Relaxed surfaces of NbTaN2 (P3m1)

Miller indices refer to the conventional cell with roughly a = 3.0 Å, c = 17.1 Å. A slab's termination, or an adsorbate's site, needn't be the most stable one. Unless it was free, the lattice is the bulk crystal's, which may come from another functional.

A (10-10) slab (30 N, 15 Nb and 15 Ta atoms), relaxed in r2SCAN with the first 18 atoms held:
60
Lattice="2.9509 0 0 0 17.1081 0 0 0 26.8259" pbc="T T F"
Nb 1.475 1.413 11.709
Ta 1.475 4.287 11.709
Nb 1.475 7.162 11.709
Nb 0 9.962 12.561
Ta 0 12.836 12.561
Ta 0 15.713 12.561
N 1.475 -0.001 13.413
N 1.475 2.861 13.413
N 1.475 5.707 13.413
N 1.475 8.562 13.413
N 1.475 11.416 13.413
N 1.475 14.274 13.413
Nb 0 1.413 14.265
Ta 0 4.287 14.265
Nb 0 7.162 14.265
Nb 1.475 9.962 15.117
Ta 1.475 12.836 15.117
Ta 1.475 15.713 15.117
Nb 0 9.97 7.528
Ta 0 12.837 7.488
Ta 0 15.711 7.559
N 1.475 17.077 8.246
N 1.475 8.599 8.26
N 1.475 11.426 8.348
N 1.475 14.275 8.355
N 1.475 2.85 8.511
N 1.475 5.727 8.511
Nb 0 1.44 9.095
Ta 0 4.295 9.133
Nb 0 7.151 9.095
Nb 1.475 9.957 10.009
Ta 1.475 12.835 10.02
Ta 1.475 15.715 10.024
N 0 0.005 10.826
N 0 8.552 10.822
N 0 2.866 10.865
N 0 5.702 10.867
N 0 11.42 10.862
N 0 14.276 10.867
N 0 2.862 15.963
N 0 5.704 15.964
N 0 8.571 16.004
N 0 11.423 15.959
N 0 14.273 15.956
N 0 17.097 15.994
Nb 1.475 1.404 16.813
Ta 1.475 4.283 16.805
Nb 1.475 7.164 16.816
Nb 0 9.977 17.732
Ta 0 12.835 17.693
Ta 0 15.694 17.719
N 1.475 11.398 18.315
N 1.475 14.286 18.313
N 1.475 0.016 18.549
N 1.475 2.86 18.479
N 1.475 5.698 18.484
N 1.475 8.524 18.568
Nb 0 1.403 19.29
Ta 0 4.277 19.332
Nb 0 7.153 19.296

A (10-11) slab (30 N, 15 Nb and 15 Ta atoms), relaxed in r2SCAN with the first 24 atoms held:
60
Lattice="2.9509 0 0 1.4754 17.2979 0 0 0 28.3841" pbc="T T F"
N 1.475 1.697 11.874
Nb 2.951 8.846 12.08
N 1.475 4.512 12.294
Nb 2.951 0.139 12.502
Ta 2.951 11.689 12.505
N 1.475 7.335 12.716
Ta 2.951 2.981 12.927
Ta 2.951 14.533 12.93
N 1.475 10.158 13.138
Nb 2.951 5.824 13.352
N 1.475 12.985 13.56
N 1.475 15.787 13.979
N 2.951 1.319 14.401
Nb 1.475 8.468 14.608
N 2.951 4.134 14.822
Ta 1.475 11.311 15.033
Nb 2.951 17.06 15.03
N 2.951 6.958 15.243
Ta 1.475 2.604 15.454
Ta 1.475 14.156 15.457
N 2.951 9.781 15.665
Nb 1.475 5.447 15.879
N 2.951 12.607 16.087
N 2.951 15.41 16.506
Ta 2.951 12.322 7.64
Ta 2.951 15.234 7.987
N 1.475 10.987 8.172
N 1.475 13.712 8.558
N 1.475 16.499 8.847
N 2.951 2.032 9.55
Nb 1.475 9.245 9.567
Nb 1.475 0.552 9.919
N 2.951 4.887 9.977
Ta 1.475 12.079 10.036
N 2.951 7.783 10.137
Ta 1.475 3.373 10.38
Ta 1.475 14.916 10.423
N 2.951 10.526 10.639
Nb 1.475 6.209 10.764
N 2.951 13.372 11.061
N 2.951 16.178 11.418
N 1.475 0.948 16.921
Nb 2.951 8.11 17.108
N 1.475 3.749 17.348
Nb 1.475 16.679 17.544
Ta 2.951 10.93 17.619
N 1.475 6.575 17.789
Ta 2.951 2.225 17.968
Ta 2.951 13.76 18.024
N 1.475 9.347 18.177
Nb 2.951 5.068 18.397
N 1.475 12.263 18.419
N 1.475 15.043 19.047
N 2.951 0.574 19.407
Nb 1.475 7.628 19.568
N 2.951 3.372 19.859
Nb 2.951 16.31 19.992
N 2.951 6.203 20.368
Ta 1.475 1.847 20.461
Nb 1.475 4.736 20.846

A (01-11) slab (30 N, 15 Nb and 15 Ta atoms), relaxed in r2SCAN with the first 24 atoms held:
60
Lattice="2.9509 0 0 -1.4754 17.2979 0 0 0 28.383" pbc="T T F"
N 0 9.223 11.876
N 0 6.399 12.298
Ta 0 16.547 12.505
N 0 3.585 12.719
Nb 1.475 7.964 12.926
Ta 0 13.702 12.93
N 0 0.755 13.141
Ta 1.475 5.121 13.351
Nb 0 10.859 13.355
N 1.475 15.25 13.56
Nb 1.475 2.279 13.775
N 1.475 12.424 13.982
N 1.475 9.6 14.404
N 1.475 6.777 14.826
Ta 1.475 16.925 15.033
N 1.475 3.962 15.246
Nb 0 8.341 15.453
Ta 1.475 14.08 15.457
N 1.475 1.132 15.669
Ta 0 5.498 15.878
Nb 1.475 11.237 15.882
N 0 15.628 16.088
Nb 0 2.656 16.303
N 0 12.801 16.51
Ta 0 15.842 7.559
Ta 0 12.954 7.914
N 1.475 17.286 8.002
Nb 0 10.127 8.386
N 1.475 14.504 8.535
Nb 1.475 1.448 8.814
N 1.475 11.69 8.979
N 1.475 8.874 9.319
N 1.475 6.059 9.965
Ta 1.475 16.172 10
N 1.475 3.152 10.207
Nb 0 7.571 10.348
Ta 1.475 13.328 10.415
N 1.475 0.371 10.602
Ta 0 4.744 10.763
Nb 1.475 10.483 10.839
N 0 14.873 11.037
Nb 0 1.921 11.275
N 0 12.055 11.461
N 0 9.997 16.968
N 0 7.161 17.33
Ta 1.475 0.006 17.61
N 0 4.325 17.745
Nb 1.475 8.725 17.972
Ta 0 14.465 18.007
N 0 1.564 18.235
Ta 1.475 5.885 18.346
N 1.475 15.999 18.406
Nb 0 11.642 18.469
Nb 1.475 3.047 18.814
N 1.475 13.132 18.835
N 1.475 10.307 19.522
N 1.475 7.495 19.843
N 1.475 4.779 20.212
Nb 0 9.04 20.42
Ta 0 6.114 20.74

A (10-12) slab (30 N, 15 Nb and 15 Ta atoms), relaxed in r2SCAN with the first 26 atoms held:
60
Lattice="2.9509 0 0 0 17.8553 0 0 0 28.7767" pbc="T T F"
N 1.475 6.009 11.94
N 0 14.929 11.937
Ta 0 10.348 12.347
Nb 0 4.423 12.355
N 1.475 8.744 12.757
N 0 17.67 12.757
Ta 0 13.104 13.171
Nb 1.475 16.039 13.158
N 0 2.542 13.571
N 1.475 11.482 13.575
Ta 1.475 0.937 13.981
Nb 1.475 6.863 13.973
N 0 5.277 14.388
N 1.475 14.197 14.386
Nb 1.475 3.692 14.804
Ta 1.475 9.617 14.796
N 0 8.012 15.206
N 1.475 16.939 15.205
Ta 1.475 12.373 15.619
Nb 0 15.308 15.607
N 1.475 1.811 16.02
N 0 10.751 16.024
Ta 0 0.206 16.43
Nb 0 6.131 16.422
N 1.475 4.546 16.837
N 0 13.466 16.835
Ta 0 11.667 7.619
N 1.475 10.271 7.965
Ta 0 14.502 8.383
N 1.475 12.912 8.73
Nb 1.475 8.336 9.078
N 0 6.803 9.396
N 1.475 15.632 9.427
Nb 1.475 5.248 9.994
Ta 1.475 11.084 9.958
N 0 9.466 10.326
N 1.475 0.487 10.495
Ta 1.475 13.835 10.748
Nb 0 16.809 10.666
N 1.475 3.338 11.141
N 0 12.218 11.158
Ta 0 1.695 11.471
Nb 0 7.59 11.51
Nb 0 2.963 17.267
Ta 0 8.864 17.307
N 1.475 7.215 17.639
N 0 16.205 17.626
Nb 1.475 14.57 18.038
Ta 0 11.613 18.102
N 1.475 10.08 18.283
N 0 1.089 18.45
Nb 1.475 5.305 18.781
Ta 1.475 17.321 18.817
N 1.475 12.754 19.31
N 0 3.748 19.381
Nb 1.475 2.215 19.698
N 1.475 15.508 20.061
Nb 0 13.892 20.408
N 1.475 0.284 20.814
Ta 0 16.743 21.154
